Relaxed surfaces of Lu4Si3Ni3I (P-6m2)

Miller indices refer to the conventional cell with roughly a = 4.0 Å, c = 15.2 Å. A slab's termination, or an adsorbate's site, needn't be the most stable one. Unless it was free, the lattice is the bulk crystal's, which may come from another functional.

A (0001) slab (1 I, 4 Lu, 3 Ni and 3 Si atoms), relaxed in r2SCAN with the first 5 atoms held:
11
Lattice="4.002 0 0 -2.001 3.4658 0 0 0 28.1492" pbc="T T F"
Si 2.001 1.155 11.543
Ni 0 2.311 11.65
Lu 0 0 13.461
Ni 2.001 1.155 15.254
Si 0 2.311 15.254
I 0 2.311 7.792
Lu 0 0 9.847
Lu 0 0 17.044
Si 2.001 1.155 18.935
Ni 0 2.311 19.079
Lu 0 0 20.537

A (10-16) slab (6 I, 24 Lu, 18 Ni and 18 Si atoms), relaxed in r2SCAN with the first 25 atoms held:
66
Lattice="4.002 0 0 0 25.7985 0 0 0 28.4011" pbc="T T F"
Lu 2.001 14.952 12.042
Si 2.001 12.164 12.149
Si 0 25.189 12.32
Lu 0 2.388 12.498
Si 0 5.312 12.576
I 2.001 18.211 12.576
Ni 2.001 4.381 13.26
Lu 2.001 7.305 13.338
Ni 2.001 10.238 13.43
Lu 0 20.539 13.794
Ni 0 23.39 13.774
Lu 0 12.159 14.093
Si 0 9.371 14.2
Si 2.001 22.395 14.371
Lu 2.001 25.393 14.549
Si 2.001 2.518 14.627
I 0 15.417 14.627
Ni 0 1.587 15.311
Lu 0 4.511 15.39
Ni 0 7.445 15.481
Lu 2.001 17.745 15.846
Ni 2.001 20.596 15.825
Lu 2.001 9.365 16.144
Si 2.001 6.577 16.252
Si 0 19.602 16.422
Lu 2.001 3.627 7.728
Lu 0 8.336 8.302
Si 0 5.41 8.593
Ni 2.001 6.485 8.692
Si 0 11.112 8.807
Ni 2.001 10.029 9.12
Lu 2.001 12.948 9.253
Ni 0 3.069 9.395
Ni 2.001 15.882 9.535
Lu 0 0.259 9.632
Si 2.001 2.124 10.148
Si 0 14.885 10.053
Lu 0 17.573 10.081
Si 2.001 8.058 10.394
I 0 21.055 10.447
Lu 2.001 4.888 10.706
Ni 0 6.868 10.7
Ni 0 12.845 11.155
Ni 2.001 0.162 11.389
Lu 0 9.957 11.385
Lu 2.001 23.224 11.725
Lu 0 22.838 16.35
I 2.001 12.653 16.798
Si 0 25.622 16.92
Lu 2.001 1.808 17.244
Ni 2.001 4.623 17.566
Lu 0 14.999 17.667
Ni 2.001 24.668 17.67
Ni 0 17.701 17.872
Si 0 3.635 18.21
Lu 0 6.498 18.319
Ni 0 21.213 18.275
Si 2.001 16.634 18.413
Si 2.001 22.369 18.446
I 0 9.578 18.621
Lu 2.001 19.484 18.603
Ni 0 1.417 19.235
Lu 0 24.156 19.511
Si 2.001 0.386 19.72
Lu 2.001 3.322 20.076
I 2.001 6.319 20.857

A (10-16) slab (9 I, 36 Lu, 27 Ni and 27 Si atoms), relaxed in r2SCAN with the first 24 atoms held:
99
Lattice="4.002 0 0 0 25.7985 0 0 0 34.5548" pbc="T T F"
Ni 0 1.587 15.311
Lu 0 4.511 15.39
Ni 0 7.445 15.481
Lu 2.001 17.745 15.846
Ni 2.001 20.596 15.825
Lu 2.001 9.365 16.144
Si 2.001 6.577 16.252
Si 0 19.602 16.422
Lu 0 22.599 16.6
I 2.001 12.624 16.679
Si 0 25.523 16.679
Lu 2.001 1.717 17.441
Ni 2.001 24.592 17.362
Ni 2.001 4.651 17.532
Lu 0 14.951 17.897
Ni 0 17.803 17.876
Lu 0 6.571 18.196
Si 0 3.784 18.303
Si 2.001 16.808 18.473
I 0 9.83 18.73
Lu 2.001 19.805 18.652
Si 2.001 22.729 18.73
Ni 0 21.798 19.414
Lu 0 24.722 19.492
Lu 2.001 3.654 7.793
Lu 0 8.34 8.334
Si 0 5.413 8.717
Ni 2.001 6.472 8.762
Si 0 11.133 8.839
Ni 2.001 10.051 9.139
Lu 2.001 12.99 9.153
Ni 0 3.091 9.449
Ni 2.001 15.914 9.541
Lu 0 0.305 9.607
Si 0 14.892 10
Lu 0 17.585 10.136
Si 2.001 2.15 10.208
Si 2.001 8.081 10.407
I 0 21.033 10.423
Lu 2.001 4.906 10.829
Ni 0 6.895 10.777
Ni 0 12.801 11.036
Ni 2.001 0.139 11.365
Lu 0 9.941 11.399
Lu 2.001 23.185 11.742
Lu 2.001 14.903 12
Si 2.001 12.137 12.053
Si 0 25.167 12.266
Lu 0 2.343 12.493
Si 0 5.451 12.734
I 2.001 18.243 12.662
Lu 2.001 7.408 13.315
Ni 2.001 4.41 13.368
Ni 2.001 10.256 13.422
Ni 0 23.396 13.735
Lu 0 20.544 13.775
Lu 0 12.204 13.986
Si 0 9.399 14.236
Si 2.001 22.397 14.386
I 0 15.377 14.549
Lu 2.001 25.398 14.489
Si 2.001 2.51 14.637
Ni 0 1.88 19.654
Ni 2.001 14.95 19.828
Lu 2.001 12.066 20.058
Lu 2.001 3.757 20.272
Si 2.001 0.957 20.406
Si 0 13.928 20.472
Si 0 19.857 20.611
I 2.001 7.084 20.734
Lu 0 16.983 20.707
Ni 2.001 18.951 21.422
Lu 2.001 21.91 21.511
Ni 2.001 24.819 21.695
Lu 0 9.453 21.987
Lu 0 0.902 22.446
Ni 0 12.439 22.375
Lu 2.001 14.517 22.435
Si 0 23.898 22.454
Si 2.001 11.276 22.775
I 0 4.269 22.963
Si 2.001 17.258 23.081
Lu 0 19.227 23.309
Ni 0 21.984 23.743
Lu 2.001 6.652 23.759
Ni 0 16.295 23.788
Ni 2.001 9.334 24.089
Si 2.001 20.997 24.33
Ni 2.001 12.89 24.434
Si 0 8.27 24.544
Si 0 13.986 24.48
Lu 2.001 23.845 24.511
I 2.001 1.138 24.882
Lu 0 11.105 24.898
Ni 2.001 18.771 25.299
Lu 2.001 15.741 25.62
Si 0 17.761 25.808
Lu 0 20.644 26.2
I 0 23.62 27.055

A (0001) slab (2 I, 8 Lu, 6 Ni and 6 Si atoms), relaxed in r2SCAN with the first 8 atoms held:
22
Lattice="4.002 0 0 0 6.9316 0 0 0 30.5087" pbc="T T F"
Lu 0 0 13.461
Lu 2.001 3.466 13.461
Ni 2.001 1.155 15.254
Si 0 2.311 15.254
Ni 0 4.621 15.254
Si 2.001 5.776 15.254
Lu 0 0 17.048
Lu 2.001 3.466 17.048
I 2.001 5.764 7.731
Lu 0 6.837 9.944
Lu 2.001 3.585 9.996
Ni 0 2.302 11.363
Si 2.001 1.18 11.536
Si 0 4.611 11.632
Ni 2.001 5.794 11.677
Ni 0 2.328 18.831
Si 2.001 1.146 18.877
Si 0 4.646 18.973
Ni 2.001 5.768 19.145
Lu 0 0.119 20.513
Lu 2.001 3.372 20.565
I 0 2.299 22.777

A (10-15) slab (5 I, 20 Lu, 15 Ni and 15 Si atoms), relaxed in r2SCAN with the first 18 atoms held:
55
Lattice="4.002 0 0 2.001 23.0961 0 0 0 26.075" pbc="T T F"
Ni 4.002 8.36 11.088
Lu 2.001 16.182 11.227
I 2.001 19.475 11.47
Si 2.001 13.414 11.581
Ni 2.001 1.644 12.202
Lu 4.002 21.902 12.476
Si 4.002 6.627 12.615
Lu 4.002 3.707 12.797
Si 4.002 0.706 12.886
Ni 2.001 11.61 13.028
Lu 2.001 8.679 13.197
Ni 2.001 5.76 13.379
Lu 4.002 13.581 13.518
I 4.002 16.875 13.761
Si 4.002 10.814 13.873
Ni 2.001 22.139 14.494
Lu 2.001 19.301 14.767
Si 2.001 4.026 14.907
Lu 2.001 4.402 7.939
Lu 4.002 9.237 8.173
Si 4.002 12.077 8.337
Si 4.002 6.293 8.447
Ni 2.001 7.387 8.477
Lu 2.001 13.948 8.624
Ni 2.001 16.893 8.652
Ni 2.001 11.039 8.79
Lu 4.002 18.625 9.028
I 4.002 22.109 9.1
Si 4.002 15.946 9.246
Ni 4.002 4.164 9.674
Lu 4.002 1.301 10.174
Si 2.001 9.113 10.175
Si 2.001 3.257 10.521
Ni 4.002 14.02 10.533
Lu 2.001 6.16 10.71
Lu 4.002 11.175 11.016
Lu 2.001 1.248 14.832
Lu 4.002 6.073 15.313
Ni 4.002 8.919 15.29
Si 4.002 21.323 15.362
Lu 2.001 10.818 15.945
Ni 4.002 3.28 15.963
Si 2.001 8.02 16.089
I 2.001 14.237 16.238
Lu 4.002 16.709 16.826
Ni 4.002 19.418 16.786
Si 4.002 1.075 16.96
Ni 4.002 23.07 17.047
Ni 2.001 6.041 17.419
Si 2.001 18.412 17.418
Lu 2.001 21.29 17.426
Lu 2.001 3.02 17.797
Si 4.002 5.002 17.928
Lu 4.002 7.933 17.98
I 4.002 11.036 18.445

A (10-12) slab (4 I, 16 Lu, 12 Ni and 12 Si atoms), relaxed in r2SCAN with the first 17 atoms held:
44
Lattice="4.002 0 0 0 16.7684 0 0 0 27.6295" pbc="T T F"
Si 0 16.327 12
Si 2.001 8.136 12.087
Lu 2.001 14.104 12.259
Lu 0 6.235 12.493
I 2.001 3.609 12.569
Si 0 11.993 12.569
Ni 2.001 11.515 13.621
Lu 2.001 0.505 13.698
Lu 0 9.404 13.932
Ni 0 15.274 14.059
Ni 2.001 7.278 14.235
Si 0 6.703 15.243
Si 2.001 14.895 15.155
Lu 0 12.671 15.415
Lu 2.001 4.802 15.649
I 0 2.176 15.725
Si 2.001 10.56 15.725
Lu 0 12.114 7.503
Ni 0 1.002 7.921
Ni 2.001 10.726 8.436
Si 2.001 0.678 8.773
Si 0 9.666 8.908
Si 2.001 13.079 9.207
I 0 5.173 9.336
Lu 2.001 7.723 9.339
Lu 0 15.344 9.297
Ni 0 12.762 10.336
Lu 0 1.891 10.38
Ni 2.001 16.697 10.902
Ni 0 8.656 11.028
Lu 2.001 10.754 10.998
Lu 2.001 8.036 16.76
Ni 0 10.152 16.93
Lu 0 15.774 16.897
Ni 2.001 13.731 17.206
Ni 0 6.303 17.735
Si 0 13.084 18.34
Si 2.001 5.383 18.425
Lu 0 3.565 18.526
Lu 2.001 10.91 18.536
Si 0 8.578 18.722
I 2.001 1.012 19.107
Ni 2.001 7.598 19.191
Lu 2.001 14.631 19.496

A (10-17) slab (6 I, 24 Lu, 18 Ni and 18 Si atoms), relaxed in r2SCAN with the first 33 atoms held:
66
Lattice="4.002 0 0 2.001 28.6656 0 0 0 29.2423" pbc="T T F"
Lu 4.002 7.177 11.948
Si 4.002 10.088 12.235
Si 2.001 16.954 12.3
Lu 2.001 19.742 12.392
Lu 2.001 28.122 12.694
Ni 4.002 2.302 12.877
Ni 2.001 9.111 12.851
Lu 2.001 12.021 13.138
I 2.001 22.954 13.158
Si 2.001 1.267 13.401
Ni 2.001 14.941 13.439
Lu 2.001 4.244 13.794
Si 2.001 7.155 14.081
Si 4.002 14.021 14.146
Lu 4.002 16.809 14.238
Lu 4.002 25.189 14.54
Ni 4.002 6.177 14.697
Ni 4.002 28.035 14.723
Lu 4.002 9.088 14.984
I 4.002 20.021 15.004
Si 2.001 26.999 15.248
Ni 4.002 12.008 15.285
Lu 4.002 1.311 15.64
Si 4.002 4.222 15.927
Si 2.001 11.087 15.992
Lu 2.001 13.876 16.084
Lu 2.001 22.256 16.386
Ni 2.001 3.244 16.543
Ni 2.001 25.101 16.569
Lu 2.001 6.155 16.83
I 2.001 17.088 16.85
Ni 2.001 9.075 17.131
Si 4.002 24.066 17.094
I 2.001 3.512 7.589
Lu 4.002 5.339 9.021
Ni 4.002 8.174 9.496
I 4.002 0.359 9.605
Si 2.001 7.277 9.764
Lu 2.001 10.164 10.19
Si 2.001 13.05 10.49
Lu 2.001 2.381 10.762
Ni 4.002 12.01 10.889
Ni 2.001 5.293 10.965
Lu 4.002 14.915 11.368
I 4.002 26.031 11.54
Si 4.002 4.239 11.602
Ni 4.002 17.991 11.845
Lu 4.002 27.336 17.238
Si 4.002 8.09 17.843
Lu 4.002 10.895 17.895
Lu 4.002 19.425 17.971
Si 2.001 1.415 18.07
Ni 4.002 22.069 18.413
Lu 4.002 3.399 18.508
Ni 4.002 0.361 18.678
Si 2.001 20.963 18.882
Ni 4.002 25.539 19.016
Ni 4.002 6.171 19.214
Lu 2.001 23.797 19.256
Si 2.001 26.669 19.29
Lu 2.001 7.973 19.748
Si 2.001 5.156 19.809
Ni 2.001 2.741 20.424
Lu 4.002 28.315 20.488
Si 4.002 1.622 20.779
Lu 4.002 4.333 21.524

A (10-17) slab (9 I, 36 Lu, 27 Ni and 27 Si atoms), relaxed in r2SCAN with the first 32 atoms held:
99
Lattice="4.002 0 0 2.001 28.6656 0 0 0 34.7805" pbc="T T F"
Ni 4.002 28.035 14.723
Lu 4.002 9.088 14.984
I 4.002 20.021 15.004
Si 2.001 26.999 15.248
Ni 4.002 12.008 15.285
Lu 4.002 1.311 15.64
Si 4.002 4.222 15.927
Si 2.001 11.087 15.992
Lu 2.001 13.876 16.084
Lu 2.001 22.256 16.386
Ni 2.001 3.244 16.543
Ni 2.001 25.101 16.569
Lu 2.001 6.155 16.83
I 2.001 17.088 16.85
Ni 2.001 9.075 17.131
Si 4.002 24.066 17.094
Lu 4.002 27.043 17.486
Si 2.001 1.289 17.773
Si 4.002 8.154 17.838
Lu 4.002 10.942 17.93
Lu 4.002 19.322 18.232
Ni 4.002 0.311 18.389
Ni 4.002 22.168 18.415
Lu 4.002 3.222 18.676
I 4.002 14.155 18.696
Si 2.001 21.133 18.94
Ni 4.002 6.141 18.977
Lu 2.001 24.11 19.332
Si 2.001 27.021 19.619
Si 2.001 5.221 19.684
Lu 2.001 8.009 19.776
Lu 2.001 16.389 20.078
I 2.001 3.955 7.633
Lu 4.002 5.694 9.187
I 4.002 0.363 9.472
Lu 2.001 10.442 10.054
Si 2.001 7.504 10.225
Ni 4.002 8.563 10.34
Lu 2.001 2.341 10.713
Si 2.001 13.194 10.738
Ni 2.001 5.252 11.021
Ni 4.002 12.092 10.979
Lu 4.002 15.001 11.298
I 4.002 25.964 11.44
Si 4.002 4.152 11.556
Ni 4.002 17.907 11.825
Si 4.002 10.043 12.115
Si 2.001 16.883 12.244
Lu 4.002 6.868 12.293
Ni 2.001 8.838 12.387
Lu 2.001 19.57 12.513
Lu 2.001 28.041 12.587
Ni 4.002 2.216 12.785
Lu 2.001 11.873 13.226
Ni 2.001 14.757 13.186
I 2.001 22.867 13.211
Si 2.001 1.259 13.399
Lu 2.001 4.18 13.803
Si 4.002 14.006 14.136
Si 2.001 7.243 14.229
Lu 4.002 16.77 14.243
Lu 4.002 25.138 14.456
Ni 4.002 6.203 14.822
Ni 2.001 19.209 20.151
Ni 4.002 26.106 20.286
Lu 2.001 0.301 20.548
I 2.001 11.227 20.503
Si 4.002 18.157 20.724
Ni 2.001 3.318 21.049
Lu 4.002 21.202 21.178
Si 4.002 24.08 21.334
Si 4.002 2.277 21.555
Lu 4.002 5.117 21.587
Lu 4.002 13.566 21.886
Ni 2.001 23.131 22.081
Lu 2.001 26.022 22.363
Ni 4.002 16.535 22.485
I 4.002 8.21 22.652
Lu 2.001 18.624 22.708
Si 2.001 15.347 22.76
Ni 4.002 0.356 22.906
Si 4.002 27.926 23.402
Lu 2.001 2.083 23.521
Lu 2.001 10.645 23.495
Si 2.001 21.317 23.566
Ni 2.001 13.306 23.948
Lu 4.002 23.294 23.997
Ni 4.002 20.276 24.176
Si 4.002 12.208 24.355
Ni 2.001 16.823 24.545
Si 4.002 17.91 24.68
Ni 4.002 26.058 24.828
Lu 4.002 15.014 24.881
Si 2.001 25.001 25.291
Lu 2.001 27.822 25.358
Ni 2.001 22.639 25.941
Lu 2.001 19.553 25.959
Si 4.002 21.51 26.285
Lu 4.002 24.203 27.041

A (11-22) slab (6 I, 24 Lu, 18 Ni and 18 Si atoms), relaxed in r2SCAN with the first 26 atoms held:
66
Lattice="6.9316 0 0 0 15.7844 0 0 0 27.5929" pbc="T T F"
Ni 5.776 1.964 11.807
Si 1.155 2.068 11.834
Si 4.621 10.165 11.888
Ni 2.311 10.269 11.915
Lu 3.466 3.581 12.23
Lu 0 12.02 12.374
I 5.776 5.863 12.829
Si 2.311 13.755 12.829
Ni 4.621 13.755 12.829
Lu 0 15.49 13.283
Lu 3.466 8.145 13.427
Ni 2.311 1.457 13.742
Si 4.621 1.561 13.77
Si 1.155 9.658 13.823
Ni 5.776 9.762 13.85
Lu 0 3.073 14.166
Lu 3.466 11.513 14.309
I 2.311 5.356 14.764
Ni 1.155 13.248 14.764
Si 5.776 13.248 14.764
Lu 3.466 14.983 15.219
Lu 0 7.638 15.362
Ni 5.776 0.95 15.678
Si 1.155 1.054 15.705
Si 4.621 9.15 15.759
Ni 2.311 9.254 15.786
Lu 6.795 10.02 7.794
Si 4.675 11.884 8.021
Ni 2.427 11.341 8.169
I 5.749 7.207 8.591
Lu 0.323 13.152 8.591
Ni 4.434 14.146 8.91
Si 2.351 15.29 9.027
Lu 6.726 0.697 9.547
Lu 3.582 9.378 9.474
Ni 2.371 1.831 9.864
Si 4.566 2.596 9.865
Si 1.169 10.751 10
Ni 5.766 11.042 10.018
Lu 6.862 3.997 10.39
Lu 3.367 12.544 10.563
I 2.242 6.353 10.73
Si 5.765 14.13 10.835
Ni 1.162 14.36 10.888
Lu 0.007 8.66 11.432
Lu 3.573 0.175 11.48
Lu 0.108 11.043 16.112
Lu 3.473 2.559 16.161
Ni 4.627 12.643 16.704
Si 2.299 12.873 16.758
I 5.708 4.866 16.862
Lu 6.833 14.458 17.029
Lu 3.396 7.221 17.203
Ni 2.3 0.177 17.575
Si 4.635 0.467 17.593
Si 1.1 8.623 17.728
Ni 5.837 9.387 17.729
Lu 3.26 10.521 18.045
Lu 0.116 1.841 18.119
Si 5.817 11.713 18.566
Ni 0.968 12.857 18.683
I 2.283 4.011 19.002
Lu 3.789 13.851 19.002
Ni 5.893 15.662 19.424
Si 1.209 15.119 19.572
Lu 3.329 1.199 19.799

A (21-34) slab (9 I, 36 Lu, 27 Ni and 27 Si atoms), relaxed in r2SCAN with the first 33 atoms held:
99
Lattice="10.5883 0 0 4.5378 16.1427 0 0 0 25.6687" pbc="T T F"
Ni 1.513 1.991 11.337
I 5.294 6.229 11.406
Si 12.857 14.3 11.406
Lu 9.832 3.714 11.466
Ni 9.076 10.466 11.475
Lu 10.588 16.139 11.576
Lu 6.807 12.32 11.65
Si 3.782 1.951 11.785
Lu 3.025 8.602 11.759
Ni 4.538 14.158 11.819
Si 11.345 10.223 11.854
Ni 8.319 1.566 12.576
I 12.101 5.804 12.645
Si 9.076 13.875 12.645
Lu 6.05 3.288 12.705
Ni 5.294 10.041 12.715
Lu 6.807 15.713 12.815
Lu 13.613 11.895 12.889
Si 10.588 1.526 13.024
Lu 9.832 8.177 12.998
Si 7.563 9.798 13.093
Ni 11.345 13.733 13.058
Ni 4.538 1.141 13.815
Lu 2.269 2.863 13.945
I 8.319 5.378 13.884
Si 5.294 13.45 13.884
Ni 12.101 9.616 13.954
Lu 9.832 11.47 14.128
Lu 13.613 15.288 14.054
Lu 6.05 7.752 14.237
Si 6.807 1.101 14.263
Si 3.782 9.372 14.332
Ni 7.563 13.308 14.297
Lu 10.734 1.432 7.05
I 6.064 7.689 7.666
Si 13.598 15.486 7.723
Ni 2.436 2.966 7.831
Si 4.694 3.059 7.963
Lu 7.335 13.592 8.015
Lu 6.801 1.075 8.059
Lu 3.839 9.958 8.194
Si 12.18 11.941 8.246
Ni 5.208 15.33 8.226
Ni 9.999 12.604 8.264
I 2.196 7.316 8.763
Si 9.821 14.871 8.816
Ni 9.064 2.545 8.889
Lu 6.961 4.379 8.855
Ni 12.05 14.315 8.938
Lu 3.123 0.802 9.144
Ni 6.087 11.341 9.107
Lu 10.708 9.659 9.242
Si 11.318 2.874 9.308
Si 8.389 11.26 9.287
Lu 3.948 13.139 9.279
Ni 5.318 2.37 10.115
Lu 3.098 4.116 10.127
I 9.073 6.673 10.082
Ni 12.886 10.913 10.241
Si 6.102 14.781 10.232
Lu 9.838 0.406 10.394
Lu 6.91 9.073 10.377
Ni 8.351 14.448 10.531
Si 7.552 2.324 10.574
Si 4.559 10.657 10.678
Lu 10.623 12.683 10.673
Ni 0.794 0.679 15.048
Lu 9.923 14.896 15.001
Lu 6.11 11.091 15.113
Si 12.075 12.97 15.134
Lu 9.097 2.392 15.22
I 4.477 5.066 15.242
Ni 8.324 9.173 15.159
Si 3.099 0.508 15.543
Lu 2.294 7.347 15.499
Si 10.561 8.971 15.507
Ni 3.76 12.743 15.512
Ni 7.579 0.195 16.301
Si 8.245 12.747 16.473
Lu 5.844 14.272 16.512
Lu 5.461 1.647 16.633
I 11.207 4.493 16.648
Ni 4.593 9.294 16.639
Lu 12.716 10.583 16.564
Si 9.811 0.155 16.809
Lu 9.022 7.107 16.814
Si 6.887 8.907 16.927
Ni 10.487 13.043 16.911
Ni 8.503 15.04 17.101
Lu 1.43 1.582 17.349
Ni 11.351 8.443 17.544
Ni 6.738 11.225 17.512
Si 4.521 11.744 17.488
Lu 9.381 10.388 17.649
Lu 13.135 13.878 17.636
Lu 5.247 6.895 17.723
Si 10.668 15.208 17.754
I 7.103 4.332 18.023
Si 2.923 8.199 18.072

A (11-23) slab (6 I, 24 Lu, 18 Ni and 18 Si atoms), relaxed in r2SCAN with the first 29 atoms held:
66
Lattice="6.9316 0 0 3.4658 16.4063 0 0 0 28.4113" pbc="T T F"
Si 4.621 9.291 11.917
Ni 2.311 9.392 11.956
Lu 3.466 15.147 12.069
I 5.776 4.908 12.343
Lu 6.932 11.076 12.618
Ni 2.311 0.425 12.731
Si 4.621 0.526 12.77
Lu 3.466 7.104 13.207
Lu 6.932 1.981 13.342
Ni 4.621 12.746 13.275
Si 9.242 12.746 13.275
Si 8.087 8.559 13.779
Ni 5.776 8.659 13.818
Lu 6.932 14.415 13.931
I 2.311 4.176 14.206
Lu 3.466 10.344 14.48
Ni 9.242 16.1 14.593
Si 4.621 16.2 14.633
Lu 6.932 6.372 15.069
Si 5.776 12.013 15.137
Ni 8.087 12.013 15.137
Lu 3.466 1.248 15.205
Si 4.621 7.827 15.641
Ni 2.311 7.927 15.68
Lu 3.466 13.683 15.793
I 5.776 3.444 16.068
Lu 6.932 9.612 16.343
Ni 5.776 15.367 16.455
Si 8.087 15.468 16.495
Lu 6.792 9.657 7.823
I 5.738 6.868 8.204
Si 4.674 11.463 8.291
Ni 2.435 10.904 8.385
Lu 7.228 12.659 9.001
Lu 3.562 8.748 9.45
Ni 4.384 13.593 9.426
Si 9.232 14.714 9.59
Si 8.09 10.104 10.112
Ni 5.756 10.377 10.167
Lu 6.734 15.859 10.345
I 2.37 5.778 10.415
Ni 5.814 0.628 10.767
Si 1.107 1.303 10.872
Lu 3.362 11.8 10.893
Lu 6.936 7.824 11.278
Si 5.735 13.385 11.342
Ni 8.075 13.576 11.416
Lu 3.398 2.642 11.529
Lu 3.385 5.803 16.946
Si 9.273 11.164 16.952
Lu 7.006 0.482 17.099
Ni 4.671 11.345 17.077
Ni 5.94 7.256 17.417
Lu 7.103 12.957 17.522
Si 8.205 7.495 17.829
Lu 3.772 8.945 18.112
I 2.388 2.61 18.155
Si 4.645 14.514 18.283
Ni 9.247 14.746 18.41
Ni 7.986 10.012 18.565
Lu 6.885 16.076 18.898
Si 5.85 10.935 19.105
Lu 3.211 12.116 19.4
Ni 5.791 13.302 19.862
Si 8.002 13.913 20.286
Lu 3.601 14.947 20.731

A (21-33) slab (9 I, 36 Lu, 27 Ni and 27 Si atoms), relaxed in r2SCAN with the first 38 atoms held:
99
Lattice="10.5883 0 0 0.7563 15.7663 0 0 0 26.5651" pbc="T T F"
I 5.294 6.631 11.168
Lu 3.025 9.025 11.333
Si 0.756 10.648 11.3
Ni 1.513 2.402 11.432
Lu 9.832 4.129 11.426
Lu 6.05 0.431 11.827
Si 9.076 14.351 11.803
Si 3.782 2.397 11.882
Ni 5.294 10.535 12.173
Lu 3.025 12.397 12.201
Ni 0.756 14.243 12.225
I 1.513 6.305 12.437
Lu 9.832 8.699 12.602
Si 7.563 10.322 12.569
Ni 8.319 2.075 12.701
Lu 6.05 3.802 12.694
Lu 2.269 0.105 13.095
Si 5.294 14.025 13.071
Si 10.588 2.071 13.15
Ni 1.513 10.208 13.441
Lu 9.832 12.07 13.47
Ni 7.563 13.916 13.494
I 8.319 5.978 13.705
Si 3.782 9.995 13.837
Lu 6.05 8.372 13.871
Ni 4.538 1.749 13.969
Lu 2.269 3.476 13.963
Si 1.513 13.698 14.34
Si 6.807 1.744 14.419
Lu 9.832 15.544 14.364
Ni 8.319 9.882 14.71
Lu 6.05 11.744 14.738
Ni 3.782 13.59 14.763
I 4.538 5.652 14.974
Lu 2.269 8.046 15.139
Si 10.588 9.669 15.106
Ni 0.756 1.422 15.238
Lu 9.076 3.149 15.232
Lu 0.153 1.504 7.191
Ni 2.435 3.081 7.857
Si 4.692 3.205 7.981
Si 9.81 15.254 8.051
Lu 6.774 1.188 8.242
I 8.326 7.323 8.353
Lu 3.53 13.357 8.491
Ni 1.419 15.13 8.558
Lu 7.058 4.452 8.676
I 2.105 7.435 8.707
Si 8.391 11.79 8.846
Ni 6.191 12.398 8.817
Ni 9.072 2.716 8.942
Lu 10.575 9.803 8.852
Si 6.024 14.701 9.187
Lu 3.121 1.046 9.349
Si 0.725 3.117 9.339
Ni 8.261 14.186 9.37
Ni 2.276 11.17 9.71
Lu 10.752 13.022 9.775
Lu 6.884 9.587 9.925
Lu 3.078 4.459 10.034
Si 4.562 11.135 9.96
Ni 5.322 2.672 10.174
Lu 9.842 0.74 10.633
Si 2.316 14.743 10.599
Si 7.556 2.663 10.654
Ni 9.089 10.725 10.863
Ni 4.559 14.413 10.922
Lu 6.848 12.67 11.203
Lu 6.13 15.242 15.336
Si 8.294 13.334 15.629
Si 3.072 1.273 15.735
Lu 2.331 11.444 15.752
Ni 4.548 9.554 15.946
Ni 10.57 13.137 16.028
I 0.687 5.419 16.337
Si 6.783 9.384 16.306
Ni 7.591 1.004 16.52
Lu 9.064 7.733 16.463
Lu 5.434 2.506 16.722
Lu 2.067 14.755 16.879
Si 9.843 1.074 17.038
Si 4.465 13.201 16.978
Lu 8.95 11.064 17.236
Ni 0.828 9.761 17.411
Ni 6.706 13.542 17.388
Ni 4.723 15.546 17.417
Lu 1.535 2.531 17.535
I 7.339 4.98 17.643
Lu 5.302 7.55 17.689
Si 3.125 9.374 17.722
Si 6.137 0 18.044
Lu 9.376 14.463 18.036
Ni 2.967 11.735 18.129
Si 0.758 12.296 18.065
Lu 5.605 10.938 18.339
Ni 7.589 9.01 18.381
Lu 1.472 7.457 18.699
Si 9.75 8.805 18.931
I 3.226 4.785 19.171

A (10-11) slab (8 I, 32 Lu, 24 Ni and 24 Si atoms), relaxed in r2SCAN with the first 32 atoms held:
88
Lattice="8.004 0 0 2.001 15.6571 0 0 0 28.7594" pbc="T T F"
Si 4.002 13.867 12.432
Si 8.004 13.867 12.432
Lu 4.002 3.61 12.473
Lu 8.004 3.61 12.473
Si 2.001 9.992 12.737
Si 6.003 9.992 12.737
Ni 2.001 1.724 13.229
Ni 6.003 1.724 13.229
Lu 4.002 8.211 13.517
Lu 8.004 8.211 13.517
Ni 2.001 13.611 13.558
Ni 6.003 13.611 13.558
I 2.001 5.655 14.121
I 6.003 5.655 14.121
Lu 4.002 11.606 14.288
Lu 8.004 11.606 14.288
Si 4.002 1.574 14.38
Si 8.004 1.574 14.38
Ni 2.001 9.585 15.014
Ni 6.003 9.585 15.014
Lu 4.002 15.105 15.082
Lu 8.004 15.105 15.082
Si 2.001 13.1 15.811
Si 6.003 13.1 15.811
Lu 2.001 2.842 15.852
Lu 6.003 2.842 15.852
Si 4.002 9.225 16.116
Si 8.004 9.225 16.116
Ni 4.002 0.957 16.609
Ni 8.004 0.957 16.609
Lu 2.001 7.444 16.897
Lu 6.003 7.444 16.897
Si 8.004 2.83 7.606
Lu 1.972 0.875 8.521
Lu 6.033 0.873 8.522
I 4.004 6.837 8.769
Ni 1.998 12.219 8.757
Ni 6.005 12.229 8.757
Lu 2.022 4.116 8.956
Lu 5.979 4.113 8.953
Si 2.001 14.508 9.098
Si 6.003 14.538 9.074
Si 8.003 11.34 9.353
Si 4.002 11.377 9.363
Ni 4.003 2.449 9.772
Ni 7.999 13.738 9.835
Ni 4.007 13.753 9.849
Ni 8.003 2.358 9.936
Lu 5.981 9.365 9.948
Lu 2.021 9.357 9.958
I 8.007 6.579 10.381
Si 2.015 2.32 11.03
Si 5.989 2.316 11.03
Lu 2.005 12.335 11.244
Lu 5.999 12.34 11.24
Ni 4.002 10.215 11.517
Ni 8.004 10.313 11.545
Lu 4.001 0.214 11.713
Lu 8.005 0.233 11.718
Ni 4.011 12.806 16.96
Ni 7.995 12.808 16.958
I 8.002 4.854 17.435
I 4.003 4.818 17.456
Lu 2.001 10.905 17.747
Lu 6.004 10.885 17.694
Si 1.984 0.85 17.812
Si 6.021 0.852 17.814
Lu 6.004 14.464 18.132
Lu 2.001 14.406 18.217
Ni 4.012 8.786 18.398
Ni 7.993 8.794 18.399
Si 4.028 12.788 19.322
Si 7.978 12.787 19.321
Lu 4.001 1.932 19.425
Lu 8.006 1.741 19.509
Si 1.998 8.402 19.564
Si 6.005 8.469 19.606
Ni 4.114 15.225 19.833
Ni 7.893 15.224 19.834
Lu 3.997 6.561 19.956
Lu 8.008 6.552 19.952
Ni 2.001 12.186 20.119
Ni 6.003 13.086 20.384
Lu 3.943 10.308 20.592
Lu 8.063 10.309 20.597
I 1.997 4.177 20.934
I 6.001 4.196 20.936
Si 6.003 15.283 21.032
